Relaxed surfaces of BiScTe3 (R3m)

Miller indices refer to the conventional cell with roughly a = 4.3 Å, c = 31.6 Å. A slab's termination, or an adsorbate's site, needn't be the most stable one. Unless it was free, the lattice is the bulk crystal's, which may come from another functional.

A (0001) slab (2 Bi, 2 Sc and 6 Te atoms), relaxed in r2SCAN+rVV10 with the first 4 atoms held:
10
Lattice="4.2484 0 0 -2.1242 3.6792 0 0 0 32.4677" pbc="T T F"
Bi 0 0 12.958
Te 2.124 1.226 14.697
Te 0 2.453 17.771
Sc 0 0 19.269
Te 0 0 7.522
Sc 2.124 1.226 8.97
Te 0 2.453 10.802
Te 2.124 1.226 21.078
Bi 0 2.453 23.238
Te 0 0 24.974

A (11-20) slab (6 Bi, 6 Sc and 18 Te atoms), relaxed in r2SCAN+rVV10 with the first 10 atoms held:
30
Lattice="7.3585 0 0 2.4528 10.3207 0 0 0 25.521" pbc="T T F"
Bi 7.358 0.045 11.698
Te 4.906 1.784 11.698
Te 2.453 4.858 11.698
Sc 7.358 6.356 11.698
Te 4.906 8.135 11.698
Bi 3.679 0.045 13.823
Te 1.226 1.784 13.823
Te 6.132 4.858 13.823
Sc 3.679 6.356 13.823
Te 8.585 8.135 13.823
Te 4.851 1.529 7.249
Te 2.327 4.969 7.28
Te 5.117 7.979 7.425
Bi 9.619 10.225 7.463
Sc 7.356 6.274 7.877
Te 1.201 1.639 9.365
Sc 3.708 6.24 9.383
Bi 6.093 10.228 9.369
Te 8.752 8.154 9.526
Te 6.122 4.674 9.727
Te 2.442 4.674 15.794
Te 5.073 8.154 15.995
Sc 7.388 6.24 16.138
Te 4.88 1.639 16.156
Bi 9.772 10.228 16.152
Sc 3.677 6.274 17.644
Te 8.796 7.979 18.096
Bi 5.94 10.225 18.058
Te 6.006 4.969 18.241
Te 1.171 1.529 18.272

A (0 1 -1 11) slab (6 Bi, 6 Sc and 18 Te atoms), relaxed in r2SCAN+rVV10 with the first 14 atoms held:
30
Lattice="4.2484 0 0 2.1242 16.9856 0 0 0 28.8528" pbc="T T F"
Bi 2.124 1.855 11.825
Te 4.248 9.649 11.921
Sc 2.124 11.534 12.366
Te 4.248 3.885 12.461
Te 4.248 13.588 13.033
Bi 2.124 15.918 14.06
Te 2.124 6.727 14.157
Sc 4.248 8.611 14.601
Te 2.124 0.963 14.696
Te 2.124 10.666 15.269
Bi 4.248 12.996 16.296
Te 4.248 3.805 16.392
Sc 2.124 5.689 16.837
Te 2.124 15.027 16.932
Te 4.25 15.543 7.474
Sc 4.25 0.343 8.278
Te 2.126 2.335 8.594
Bi 4.251 4.949 9.632
Te 2.124 12.488 9.683
Te 2.127 6.879 10.021
Sc 4.249 14.363 10.067
Te 2.125 16.38 10.933
Te 4.247 7.74 17.634
Bi 2.126 10.161 18.533
Te 2.124 0.902 18.893
Sc 4.249 2.686 18.963
Te 4.249 12.142 19.206
Te 2.122 4.745 19.764
Bi 4.246 7.012 20.505
Te 2.122 9.028 21.316

A (01-18) slab (6 Bi, 6 Sc and 18 Te atoms), relaxed in r2SCAN+rVV10 with the first 10 atoms held:
30
Lattice="4.2484 0 0 0 14.24 0 0 0 29.6706" pbc="T T F"
Te 0 13.411 12.783
Sc 2.124 1.102 12.926
Te 0 3.236 13.263
Bi 2.124 5.698 13.911
Te 0 7.803 14.221
Te 2.124 10.876 15.45
Sc 0 12.807 15.593
Te 2.124 0.701 15.93
Bi 0 3.163 16.578
Te 2.124 5.268 16.887
Te 0 4.179 7.422
Sc 2.124 6.059 7.925
Te 0 8.108 7.875
Bi 2.124 10.923 8.416
Te 0 12.883 8.568
Te 2.124 1.583 10.122
Sc 0 3.495 10.204
Te 2.124 5.607 10.694
Bi 0 8.187 11.037
Te 2.124 10.274 11.344
Te 0 8.258 17.887
Sc 2.124 10.114 18.263
Te 0 12.271 18.693
Bi 2.124 0.694 19.202
Te 0 2.753 19.609
Sc 0 7.544 20.606
Te 2.124 5.741 20.796
Te 2.124 9.628 21.232
Bi 0 12.069 21.626
Te 2.124 14.153 22.128
